Relaxed surfaces of Ta26S4Cs (P4/mmm)

Miller indices refer to the conventional cell with roughly a = 4.7 Å, c = 27.2 Å. A slab's termination, or an adsorbate's site, needn't be the most stable one. Unless it was free, the lattice is the bulk crystal's, which may come from another functional.

A (203) slab (5 Cs, 20 S and 130 Ta atoms), relaxed in r2SCAN with the first 84 atoms held:
155
Lattice="4.6812 0 0 0 56.5737 0 0 0 30.8839" pbc="T T F"
Ta 2.341 4.669 12.55
Ta 0 32.959 12.551
S 2.341 14.778 12.725
S 0 43.065 12.725
Ta 0 24.359 12.764
Ta 2.341 52.646 12.764
Ta 0 6.213 12.946
Ta 2.341 34.5 12.946
Ta 0 15.843 12.997
Ta 2.341 44.099 12.99
Ta 2.341 25.963 13.175
Ta 0 54.25 13.175
Ta 2.341 7.827 13.36
Ta 2.341 17.425 13.403
Ta 0 36.083 13.352
Ta 0 45.712 13.403
S 0 8.86 13.624
Ta 0 27.566 13.586
S 2.341 37.147 13.624
Ta 2.341 55.853 13.586
Ta 0 18.967 13.798
Ta 2.341 47.257 13.799
Ta 0 0.864 13.992
Ta 2.341 29.149 13.991
Ta 2.341 20.592 14.214
Ta 0 48.878 14.214
Cs 0 39.816 14.308
Ta 2.341 2.466 14.402
Ta 0 30.753 14.402
Ta 0 22.193 14.625
Ta 2.341 50.483 14.626
Ta 0 4.091 14.818
Ta 2.341 32.374 14.818
S 0 14.197 14.992
Ta 2.341 23.778 15.031
S 2.341 42.484 14.992
Ta 0 52.065 15.031
Ta 2.341 5.632 15.214
Ta 0 33.919 15.214
Ta 2.341 15.231 15.257
Ta 0 43.548 15.265
Ta 0 25.382 15.442
Ta 2.341 53.669 15.442
Ta 0 7.215 15.619
Ta 2.341 35.532 15.627
Ta 0 16.844 15.67
Ta 2.341 45.131 15.67
S 2.341 8.279 15.892
Ta 2.341 26.985 15.853
S 0 36.566 15.892
Ta 0 55.272 15.853
Ta 2.341 18.389 16.066
Ta 0 46.673 16.065
Ta 2.341 0.281 16.258
Ta 0 28.57 16.259
Ta 0 20.011 16.482
Ta 2.341 48.297 16.482
Cs 0 10.948 16.576
Ta 0 1.885 16.669
Ta 2.341 30.172 16.669
Ta 2.341 21.615 16.893
Ta 0 49.899 16.892
Ta 2.341 3.507 17.085
Ta 0 31.797 17.086
S 2.341 13.616 17.259
Ta 0 23.197 17.298
S 0 41.903 17.259
Ta 2.341 51.484 17.298
Ta 0 5.051 17.481
Ta 0 14.681 17.532
Ta 2.341 33.338 17.481
Ta 2.341 42.937 17.524
Ta 2.341 24.801 17.709
Ta 0 53.087 17.709
Ta 2.341 6.665 17.894
Ta 2.341 16.263 17.938
Ta 0 34.921 17.886
Ta 0 44.55 17.938
Ta 0 26.404 18.12
Ta 2.341 54.691 18.12
S 0 7.698 18.159
S 2.341 35.985 18.159
Ta 0 17.805 18.333
Ta 2.341 46.095 18.334
S 2.341 16.54 8.078
S 0 44.838 8.069
Ta 0 17.256 8.67
Ta 2.341 45.538 8.674
Ta 2.341 18.9 8.921
Ta 0 47.186 8.926
Ta 0 20.252 9.383
Ta 2.341 48.54 9.391
Ta 2.341 21.866 9.804
Ta 0 50.155 9.807
Ta 0 23.377 10.18
Ta 2.341 51.664 10.179
S 0 15.434 10.459
S 2.341 43.744 10.458
Ta 2.341 24.937 10.6
Ta 0 53.224 10.6
Ta 2.341 16.453 10.709
Ta 0 44.734 10.713
Ta 0 26.541 11.024
Ta 2.341 54.829 11.026
Ta 0 18.086 11.162
Ta 2.341 46.371 11.167
Ta 2.341 28.119 11.422
Ta 0 56.408 11.422
Ta 2.341 19.635 11.592
Ta 0 47.923 11.596
Ta 2.341 1.456 11.828
Ta 0 29.744 11.83
Cs 0 12.045 11.944
Ta 0 21.211 11.987
Ta 2.341 49.5 11.99
Ta 0 3.024 12.22
Ta 2.341 31.31 12.222
Ta 2.341 22.799 12.399
Ta 0 51.087 12.4
Ta 2.341 27.965 18.485
Ta 0 56.251 18.486
Ta 2.341 19.454 18.663
Ta 0 47.736 18.664
Ta 2.341 1.269 18.898
Ta 0 29.553 18.897
Cs 0 38.714 18.928
Ta 0 21.019 19.055
Ta 2.341 49.304 19.053
Ta 0 2.842 19.296
Ta 2.341 31.129 19.292
Ta 2.341 22.644 19.463
Ta 0 50.931 19.459
Ta 2.341 4.389 19.706
Ta 0 32.678 19.722
Ta 0 24.223 19.861
Ta 2.341 52.511 19.861
Ta 0 5.981 20.158
Ta 2.341 34.311 20.176
Ta 2.341 25.826 20.284
Ta 0 54.112 20.285
S 0 35.331 20.425
S 2.341 7.08 20.456
Ta 0 27.387 20.704
Ta 2.341 55.673 20.708
Ta 0 0.609 21.085
Ta 2.341 28.897 21.08
Ta 2.341 2.227 21.497
Ta 0 30.511 21.5
Ta 0 3.586 21.96
Cs 0 9.214 21.962
Ta 2.341 31.864 21.963
Ta 2.341 5.209 22.201
Ta 0 33.507 22.214
S 0 5.97 22.802
S 2.341 34.223 22.807

A (101) slab (3 Cs, 12 S and 78 Ta atoms), relaxed in r2SCAN with the first 33 atoms held:
93
Lattice="4.6812 0 0 0 27.7984 0 0 0 29.9444" pbc="T T F"
Ta 2.341 25.378 12.526
Ta 0 27.01 12.804
Ta 2.341 0.844 13.083
S 0 15.826 13.268
Ta 0 2.456 13.359
Ta 2.341 16.878 13.448
Ta 2.341 4.086 13.637
Ta 0 18.52 13.728
Ta 0 5.739 13.92
Ta 2.341 20.092 13.997
Ta 2.341 7.308 14.188
Ta 0 21.742 14.279
Ta 0 8.918 14.463
S 2.341 10.001 14.648
Ta 2.341 23.374 14.558
Ta 0 24.984 14.833
Cs 0 12.717 15.112
Ta 2.341 26.616 15.112
Ta 0 0.449 15.39
S 2.341 15.432 15.575
Ta 2.341 2.059 15.665
Ta 0 16.515 15.761
Ta 0 3.692 15.944
Ta 2.341 18.125 16.036
Ta 2.341 5.342 16.226
Ta 0 19.694 16.304
Ta 0 6.914 16.495
Ta 2.341 21.348 16.586
Ta 2.341 8.555 16.775
Ta 0 22.977 16.865
S 0 9.607 16.955
Ta 2.341 24.59 17.14
Ta 0 26.222 17.419
Ta 0 0.04 8.513
S 0 17.147 8.517
Ta 2.341 1.702 8.61
Ta 0 3.16 8.856
Ta 2.341 17.951 9.035
Ta 0 19.599 9.129
Ta 2.341 4.78 9.154
Ta 0 6.441 9.412
Ta 2.341 7.882 9.541
Ta 2.341 20.993 9.477
S 2.341 10.436 9.703
Ta 0 22.619 9.759
Ta 0 9.457 9.966
Cs 0 13.501 9.961
Ta 2.341 24.167 9.982
Ta 0 25.692 10.281
Ta 2.341 27.351 10.376
Ta 0 1.211 10.845
S 2.341 16.252 10.943
Ta 2.341 2.816 11.106
Ta 0 17.347 11.137
Ta 0 4.459 11.342
Ta 2.341 18.988 11.449
Ta 2.341 6.074 11.64
Ta 0 20.565 11.75
Ta 0 7.663 11.896
Ta 2.341 22.17 12.008
Ta 2.341 9.354 12.117
S 0 10.406 12.324
Ta 0 23.77 12.297
Ta 2.341 0.047 17.668
Ta 0 1.639 17.924
S 0 15.045 17.9
Ta 2.341 16.102 18.106
Ta 2.341 3.256 18.206
Ta 0 17.784 18.329
Ta 0 4.866 18.479
Ta 2.341 19.379 18.596
Ta 2.341 6.441 18.773
Ta 0 20.989 18.855
Ta 0 8.087 19.087
Ta 2.341 22.616 19.097
S 2.341 9.174 19.281
Ta 0 24.269 19.549
Ta 2.341 25.896 19.672
Ta 0 27.468 19.95
Ta 2.341 1.243 20.189
Cs 0 11.953 20.239
Ta 0 16.009 20.265
Ta 0 2.795 20.441
S 2.341 15.017 20.527
Ta 2.341 4.43 20.734
Ta 2.341 17.573 20.693
Ta 0 19.009 20.82
Ta 0 5.823 21.09
Ta 2.341 20.7 21.116
Ta 2.341 7.467 21.185
Ta 0 22.171 21.348
Ta 2.341 23.759 21.459
S 0 8.278 21.706

A (112) slab (4 Cs, 16 S and 104 Ta atoms), relaxed in r2SCAN:
124
Lattice="6.6203 0 0 0 28.1898 0 0 0 30.6728" pbc="T T F"
Ta 0 16.868 8.347
Ta 3.31 16.862 8.347
Ta 0 19.559 9.004
Ta 3.31 19.553 9.004
S 1.65 15.142 9.335
S 4.97 15.142 9.335
Ta 1.654 27.987 9.516
Ta 4.966 27.987 9.516
Ta 0 22.721 9.917
Ta 3.31 22.719 9.916
Cs 0 11.572 10.221
Ta 1.656 17.677 10.246
Ta 4.964 17.677 10.246
Ta 1.649 2.764 10.302
Ta 4.971 2.764 10.302
Ta 0 25.962 10.452
Ta 3.31 25.963 10.453
Ta 1.655 20.756 10.917
Ta 4.965 20.756 10.917
Ta 1.65 5.933 11.176
Ta 4.97 5.933 11.176
Ta 0 15.55 11.307
Ta 3.31 15.534 11.302
Ta 0 0.856 11.374
Ta 3.31 0.859 11.371
S 1.659 8.508 11.405
S 4.961 8.508 11.405
Ta 1.656 23.943 11.675
Ta 4.965 23.943 11.675
Ta 0 4.064 12.171
Ta 3.31 4.064 12.166
Ta 0 18.754 12.207
Ta 3.31 18.755 12.208
Ta 1.655 27.073 12.499
Ta 4.965 27.073 12.499
S 1.652 14.08 12.601
S 4.969 14.08 12.601
Ta 3.31 7.321 12.824
Ta 0 7.357 12.836
Ta 0 21.936 12.895
Ta 3.31 21.936 12.896
Ta 1.656 2.098 13.346
Ta 4.964 2.098 13.346
Ta 1.654 16.727 13.341
Ta 4.966 16.727 13.341
Cs 3.31 10.98 13.575
Ta 0 25.1 13.717
Ta 3.31 25.1 13.716
Ta 1.657 5.27 14.155
Ta 4.963 5.27 14.155
Ta 1.654 19.929 14.182
Ta 4.966 19.929 14.182
Ta 0 14.653 14.531
Ta 3.31 14.693 14.545
Ta 0 0.058 14.565
Ta 3.31 0.055 14.564
S 1.65 7.929 14.796
S 4.97 7.929 14.796
Ta 1.655 23.114 14.956
Ta 4.966 23.114 14.956
Ta 0 17.887 15.309
Ta 3.31 17.885 15.307
Ta 0 3.309 15.366
Ta 3.31 3.306 15.364
Ta 1.656 26.27 15.717
Ta 4.965 26.27 15.717
S 1.66 13.265 15.876
S 4.96 13.265 15.876
Ta 0 6.5 16.128
Ta 3.31 6.54 16.142
Ta 0 21.138 16.109
Ta 3.31 21.136 16.108
Ta 1.656 1.264 16.491
Ta 4.964 1.264 16.491
Ta 1.653 15.923 16.518
Ta 4.968 15.923 16.518
Ta 0 24.284 16.957
Ta 3.31 24.283 16.956
Cs 0 10.213 17.098
Ta 1.656 4.467 17.332
Ta 4.964 4.467 17.332
Ta 1.654 19.096 17.327
Ta 4.966 19.096 17.327
Ta 3.31 13.836 17.837
Ta 0 13.873 17.849
Ta 0 27.447 17.777
Ta 3.31 27.447 17.777
S 1.659 7.113 18.072
S 4.962 7.113 18.072
Ta 1.655 22.31 18.173
Ta 4.965 22.31 18.173
Ta 0 2.438 18.465
Ta 3.31 2.44 18.466
Ta 0 17.13 18.506
Ta 3.31 17.129 18.502
Ta 1.655 25.44 18.998
Ta 4.966 25.44 18.998
S 1.651 12.685 19.268
S 4.97 12.685 19.268
Ta 0 20.335 19.302
Ta 3.31 20.338 19.299
Ta 3.31 5.644 19.366
Ta 0 5.659 19.371
Ta 1.66 15.261 19.496
Ta 4.96 15.261 19.496
Ta 1.655 0.438 19.756
Ta 4.965 0.438 19.756
Ta 0 23.42 20.22
Ta 3.31 23.422 20.22
Ta 1.654 3.516 20.427
Ta 4.966 3.516 20.427
Ta 1.661 18.429 20.371
Ta 4.96 18.429 20.371
Cs 3.31 9.622 20.452
Ta 0 26.664 20.757
Ta 3.31 26.662 20.756
Ta 1.656 21.396 21.157
Ta 4.964 21.396 21.157
S 1.66 6.051 21.337
S 4.96 6.051 21.337
Ta 0 1.64 21.669
Ta 3.31 1.634 21.669
Ta 0 4.331 22.326
Ta 3.31 4.326 22.325

A (102) slab (3 Cs, 12 S and 78 Ta atoms), relaxed in r2SCAN with the first 64 atoms held:
93
Lattice="4.6812 0 0 0 28.9568 0 0 0 34.5329" pbc="T T F"
S 0 13.301 12.62
Ta 2.341 28.285 12.793
Ta 0 21.301 12.88
Ta 2.341 14.311 12.965
Ta 0 0.895 13.328
Ta 2.341 22.849 13.409
Ta 0 15.887 13.503
Ta 2.341 2.479 13.869
Cs 0 9.938 13.944
Ta 0 24.416 13.944
Ta 2.341 17.396 14.019
Ta 0 3.989 14.385
Ta 2.341 25.983 14.479
Ta 0 18.98 14.56
S 2.341 12.544 14.835
Ta 2.341 5.564 14.923
Ta 0 27.531 15.008
Ta 2.341 20.547 15.096
Ta 0 13.584 15.19
S 0 6.574 15.268
Ta 2.341 0.138 15.543
Ta 0 22.093 15.624
Ta 2.341 15.13 15.718
Ta 0 1.726 16.085
Ta 0 16.636 16.233
Ta 2.341 23.659 16.159
Ta 2.341 3.232 16.6
Ta 0 25.226 16.694
Ta 2.341 18.223 16.775
S 0 11.788 17.05
Ta 0 4.778 17.128
Ta 2.341 26.771 17.222
Ta 0 19.788 17.31
Ta 2.341 12.797 17.395
S 2.341 5.817 17.483
Ta 2.341 21.336 17.839
Ta 0 28.338 17.758
Ta 0 14.373 17.933
Ta 2.341 0.966 18.299
Cs 0 8.424 18.374
Ta 2.341 15.882 18.449
Ta 0 22.902 18.374
Ta 0 2.475 18.815
Ta 2.341 24.469 18.909
Ta 0 17.466 18.99
S 2.341 11.031 19.265
Ta 2.341 4.051 19.353
Ta 0 26.017 19.438
Ta 2.341 19.034 19.525
Ta 0 12.071 19.62
S 0 5.061 19.698
Ta 2.341 27.582 19.973
Ta 2.341 13.616 20.148
Ta 0 20.579 20.054
Ta 0 0.212 20.515
Ta 2.341 22.146 20.589
Ta 0 15.122 20.663
Ta 2.341 1.718 21.03
Ta 0 23.712 21.124
Ta 2.341 16.71 21.205
Ta 0 3.264 21.558
Ta 0 18.274 21.739
Ta 2.341 25.258 21.652
S 2.341 4.304 21.913
S 0 15.426 8.123
Ta 2.341 16.083 8.771
Ta 0 17.707 9.142
Ta 2.341 19.022 9.703
Ta 0 20.584 10.236
S 2.341 14.156 10.415
Ta 0 15.126 10.752
Ta 2.341 22.073 10.754
Ta 2.341 16.72 11.32
Ta 0 23.6 11.294
Ta 2.341 25.17 11.834
Ta 0 18.232 11.87
Ta 0 26.707 12.346
Ta 2.341 19.776 12.378
Ta 2.341 19.855 22.189
Ta 0 26.79 22.157
Ta 0 21.391 22.699
Ta 2.341 28.33 22.667
Cs 0 6.7 23.011
Ta 0 0.882 23.219
Ta 2.341 22.96 23.239
Ta 2.341 2.473 23.787
Ta 0 24.49 23.779
S 0 3.471 24.127
Ta 2.341 25.976 24.3
Ta 0 27.537 24.837
Ta 2.341 28.851 25.395
Ta 0 1.511 25.769
S 2.341 2.187 26.406
